Relaxed structures: Fm-3m Au(111) on F-43m ZnSe(111)B

7 cells of Au(111) on 4 of ZnSe(111)B, with [12-3] along [10-1]; the film is strained by +3.8% and +3.8% in the plane and −4.9% along its normal. The learned potential PET-MAD placed the film on the substrate, for up to three pairs of terminations. DFT then relaxed up to 6 Å on each side of the interface, with the rest of the substrate held and the rest of the film rigid, and the same atoms of each slab alone.

The interface (35 Au, 28 Se and 28 Zn atoms), relaxed in r2SCAN+rVV10:
91
Lattice="7.9828 0 0 3.9914 6.9133 0 0 0 44.8" pbc="T T F"
Zn 7.977 2.47 6.534
Zn 6.133 5.679 6.53
Zn 9.837 5.685 6.532
Se 0.002 0.001 6.645
Se 3.99 0.205 6.602
Se 2.165 3.359 6.601
Se 5.807 3.357 6.599
Zn 3.992 0.012 9.049
Zn 2.005 3.452 9.049
Zn 5.976 3.452 9.047
Zn 0.001 0.002 9.131
Se 1.999 1.155 9.911
Se 5.983 1.155 9.911
Se 3.99 4.605 9.911
Se 7.981 4.609 9.892
Zn 1.996 1.152 12.349
Zn 5.987 1.152 12.349
Zn 3.991 4.609 12.349
Zn 7.983 4.609 12.349
Se 3.991 2.304 13.164
Se 7.983 2.304 13.164
Se 5.987 5.761 13.164
Se 9.979 5.761 13.164
Zn 3.991 2.304 15.608
Zn 7.983 2.304 15.608
Zn 5.987 5.761 15.608
Zn 9.979 5.761 15.608
Se 0 0 16.423
Se 3.991 0 16.423
Se 1.996 3.457 16.423
Se 5.987 3.457 16.423
Zn 0 0 18.867
Zn 3.991 0 18.867
Zn 1.996 3.457 18.867
Zn 5.987 3.457 18.867
Se 1.996 1.152 19.682
Se 5.987 1.152 19.682
Se 3.991 4.609 19.682
Se 7.983 4.609 19.682
Zn 1.996 1.152 22.127
Zn 5.987 1.152 22.127
Zn 3.991 4.609 22.127
Zn 7.983 4.609 22.127
Se 3.968 2.283 22.914
Se 8.008 2.294 22.91
Se 5.979 5.787 22.914
Se 9.978 5.761 23.036
Zn 3.874 2.196 25.363
Zn 8.125 2.265 25.356
Zn 5.949 5.907 25.363
Zn 9.979 5.768 25.536
Se 5.978 3.452 25.639
Se 7.981 0.063 26.384
Se 2.041 3.434 26.365
Se 7.927 6.878 26.378
Zn 6.01 3.426 27.922
Au 8.151 0.944 28.977
Au 2.779 2.939 28.97
Au 7.11 6.5 28.981
Au 8.057 3.775 29.242
Au 10.008 5.783 29.244
Au 5.202 1.518 29.28
Au 4.715 5.05 29.26
Au 2.018 1.178 31.213
Au 7.153 2.148 31.388
Au 4.286 3.117 31.409
Au 6.538 5.084 31.406
Au 4.728 0.04 31.502
Au 9.542 4.067 31.5
Au 3.702 6.236 31.502
Au 6.558 0.479 33.684
Au 3.707 1.467 33.684
Au 8.838 2.455 33.684
Au 5.987 3.442 33.684
Au 3.136 4.43 33.684
Au 8.268 5.418 33.684
Au 5.417 6.405 33.684
Au 8.269 0.812 35.937
Au 5.418 1.8 35.937
Au 2.567 2.787 35.937
Au 7.699 3.775 35.937
Au 4.848 4.763 35.937
Au 9.98 5.75 35.937
Au 7.129 6.738 35.937
Au 4.849 0.154 38.231
Au 1.998 1.142 38.231
Au 7.13 2.129 38.231
Au 4.279 3.117 38.231
Au 9.411 4.105 38.231
Au 6.56 5.092 38.231
Au 3.709 6.08 38.231

The slab of F-43m ZnSe(111)B alone (28 Se and 28 Zn atoms), relaxed in r2SCAN+rVV10:
56
Lattice="7.9828 0 0 3.9914 6.9133 0 0 0 33.6" pbc="T T F"
Zn 7.977 2.47 6.548
Zn 6.133 5.679 6.544
Zn 9.837 5.685 6.546
Se 3.99 0.205 6.617
Se 2.165 3.359 6.615
Se 5.807 3.357 6.613
Se 0.002 0.001 6.659
Zn 0.001 0.002 9.146
Zn 3.992 0.012 9.063
Zn 2.005 3.452 9.063
Zn 5.976 3.452 9.061
Se 1.999 1.155 9.925
Se 5.983 1.155 9.925
Se 3.99 4.605 9.925
Se 7.981 4.609 9.906
Zn 1.996 1.152 12.364
Zn 5.987 1.152 12.364
Zn 3.991 4.609 12.364
Zn 7.983 4.609 12.364
Se 3.991 2.304 13.179
Se 7.983 2.304 13.179
Se 5.987 5.761 13.179
Se 9.979 5.761 13.179
Zn 3.991 2.304 15.623
Zn 7.983 2.304 15.623
Zn 5.987 5.761 15.623
Zn 9.979 5.761 15.623
Se 0 0 16.438
Se 3.991 0 16.438
Se 1.996 3.457 16.438
Se 5.987 3.457 16.438
Zn 0 0 18.882
Zn 3.991 0 18.882
Zn 1.996 3.457 18.882
Zn 5.987 3.457 18.882
Se 1.996 1.152 19.697
Se 5.987 1.152 19.697
Se 3.991 4.609 19.697
Se 7.983 4.609 19.697
Zn 1.996 1.152 22.141
Zn 5.987 1.152 22.141
Zn 3.991 4.609 22.141
Zn 7.983 4.609 22.141
Se 3.989 2.302 22.922
Se 5.987 5.761 22.919
Se 9.976 5.76 22.921
Se 7.981 2.304 23.041
Zn 3.995 2.145 25.346
Zn 6.125 5.84 25.343
Zn 9.842 5.841 25.345
Zn 7.993 2.311 25.495
Se 2.041 3.481 26.287
Se 5.944 3.478 26.275
Se 3.988 6.865 26.272
Se 7.981 6.911 26.398
Zn 3.999 4.614 27.039

The strained slab of Fm-3m Au(111) alone (35 Au atoms), relaxed in r2SCAN+rVV10:
35
Lattice="7.9828 0 0 3.9914 6.9133 0 0 0 22.4" pbc="T T F"
Au 8.263 0.818 6.686
Au 5.412 1.805 6.686
Au 2.561 2.793 6.686
Au 7.693 3.78 6.686
Au 4.842 4.768 6.686
Au 9.974 5.756 6.686
Au 7.123 6.743 6.686
Au 4.843 0.152 8.953
Au 1.992 1.139 8.953
Au 7.124 2.127 8.953
Au 4.273 3.115 8.953
Au 9.405 4.102 8.953
Au 6.554 5.09 8.953
Au 3.703 6.077 8.953
Au 6.562 0.476 11.198
Au 3.711 1.463 11.198
Au 8.843 2.451 11.198
Au 5.992 3.438 11.198
Au 3.141 4.426 11.198
Au 8.272 5.414 11.198
Au 5.421 6.401 11.198
Au 8.273 0.808 13.451
Au 5.422 1.796 13.451
Au 2.571 2.784 13.451
Au 7.703 3.771 13.451
Au 4.852 4.759 13.451
Au 9.984 5.746 13.451
Au 7.133 6.734 13.451
Au 4.853 0.15 15.745
Au 2.002 1.138 15.745
Au 7.134 2.125 15.745
Au 4.283 3.113 15.745
Au 9.415 4.101 15.745
Au 6.564 5.088 15.745
Au 3.713 6.076 15.745

The interface (35 Au, 28 Se and 28 Zn atoms), relaxed in r2SCAN+rVV10:
91
Lattice="7.9828 0 0 3.9914 6.9133 0 0 0 48" pbc="T T F"
Se 9.933 5.75 7.44
Zn 11.704 6.755 8.913
Zn 9.974 3.702 8.958
Zn 8.177 6.793 8.988
Se 1.98 1.144 9.513
Zn 5.991 3.458 9.867
Se 5.993 1.154 10.103
Se 3.992 4.61 10.096
Se 7.986 4.613 10.117
Zn 1.994 1.152 12.167
Zn 5.989 1.159 12.52
Zn 3.996 4.604 12.514
Zn 7.978 4.607 12.53
Se 3.991 2.304 13.244
Se 7.983 2.304 13.244
Se 5.987 5.761 13.244
Se 9.979 5.761 13.244
Zn 3.991 2.304 15.688
Zn 7.983 2.304 15.688
Zn 5.987 5.761 15.688
Zn 9.979 5.761 15.688
Se 0 0 16.503
Se 3.991 0 16.503
Se 1.996 3.457 16.503
Se 5.987 3.457 16.503
Zn 0 0 18.948
Zn 3.991 0 18.948
Zn 1.996 3.457 18.948
Zn 5.987 3.457 18.948
Se 1.996 1.152 19.762
Se 5.987 1.152 19.762
Se 3.991 4.609 19.762
Se 7.983 4.609 19.762
Zn 1.996 1.152 22.206
Zn 5.987 1.152 22.206
Zn 3.991 4.609 22.206
Zn 7.983 4.609 22.206
Se 3.991 2.304 23.021
Se 7.983 2.304 23.021
Se 5.987 5.761 23.021
Se 9.979 5.761 23.021
Zn 3.965 2.317 25.449
Zn 7.992 2.278 25.444
Zn 6.021 5.784 25.448
Zn 9.991 5.763 25.522
Se 5.99 3.458 26.177
Se 0.055 0 26.316
Se 3.987 0.04 26.313
Se 9.95 3.423 26.312
Zn 5.99 3.456 28.603
Zn 0.319 0.114 28.785
Zn 3.78 0.161 28.778
Zn 1.909 3.146 28.782
Se 6.086 1.131 29.299
Se 3.926 4.544 29.281
Se 7.935 4.673 29.389
Au 2.048 1.143 30.359
Au 4.808 0.334 31.541
Au 7.449 1.863 31.512
Au 4.069 3.06 31.541
Au 9.332 4.013 31.581
Au 6.548 5.41 31.586
Au 3.771 5.958 31.574
Au 5.966 3.454 33.659
Au 6.53 0.465 33.766
Au 3.616 1.518 33.754
Au 8.792 2.45 33.786
Au 3.043 4.445 33.807
Au 8.24 5.495 33.775
Au 5.394 6.506 33.773
Au 8.191 0.85 36.002
Au 5.34 1.837 36.002
Au 2.489 2.825 36.002
Au 7.621 3.812 36.002
Au 4.77 4.8 36.002
Au 9.902 5.788 36.002
Au 7.051 6.775 36.002
Au 4.771 0.195 38.255
Au 1.92 1.182 38.255
Au 7.052 2.17 38.255
Au 4.201 3.157 38.255
Au 9.333 4.145 38.255
Au 6.482 5.133 38.255
Au 3.631 6.12 38.255
Au 6.483 0.524 40.55
Au 3.632 1.512 40.55
Au 8.764 2.499 40.55
Au 5.913 3.487 40.55
Au 3.062 4.475 40.55
Au 8.193 5.462 40.55
Au 5.342 6.45 40.55

The slab of F-43m ZnSe(111)B alone (28 Se and 28 Zn atoms), relaxed in r2SCAN+rVV10:
56
Lattice="7.9828 0 0 3.9914 6.9133 0 0 0 35.84" pbc="T T F"
Se 9.933 5.75 6.794
Zn 9.974 3.702 8.311
Zn 8.177 6.793 8.341
Zn 11.704 6.755 8.266
Se 1.98 1.144 8.866
Zn 5.991 3.458 9.221
Se 3.992 4.61 9.45
Se 5.993 1.154 9.456
Se 7.986 4.613 9.471
Zn 1.994 1.152 11.521
Zn 5.989 1.159 11.874
Zn 3.996 4.604 11.868
Zn 7.978 4.607 11.883
Se 3.991 2.304 12.598
Se 7.983 2.304 12.598
Se 5.987 5.761 12.598
Se 9.979 5.761 12.598
Zn 3.991 2.304 15.042
Zn 7.983 2.304 15.042
Zn 5.987 5.761 15.042
Zn 9.979 5.761 15.042
Se 0 0 15.857
Se 3.991 0 15.857
Se 1.996 3.457 15.857
Se 5.987 3.457 15.857
Zn 0 0 18.301
Zn 3.991 0 18.301
Zn 1.996 3.457 18.301
Zn 5.987 3.457 18.301
Se 1.996 1.152 19.116
Se 5.987 1.152 19.116
Se 3.991 4.609 19.116
Se 7.983 4.609 19.116
Zn 1.996 1.152 21.56
Zn 5.987 1.152 21.56
Zn 3.991 4.609 21.56
Zn 7.983 4.609 21.56
Se 3.991 2.304 22.375
Se 7.983 2.304 22.375
Se 5.987 5.761 22.375
Se 9.979 5.761 22.375
Zn 4.013 2.317 24.82
Zn 7.965 2.317 24.82
Zn 5.99 5.739 24.82
Zn 9.981 5.761 24.809
Se 0.017 0.01 25.638
Se 3.976 0.009 25.64
Se 1.996 3.437 25.641
Se 5.987 3.457 25.614
Zn 9.977 3.973 28.016
Zn 8.429 6.658 28.015
Zn 11.528 6.658 28.012
Zn 5.986 3.458 28.061
Se 5.989 1.207 29.05
Se 4.037 4.586 29.049
Se 7.933 4.583 29.05
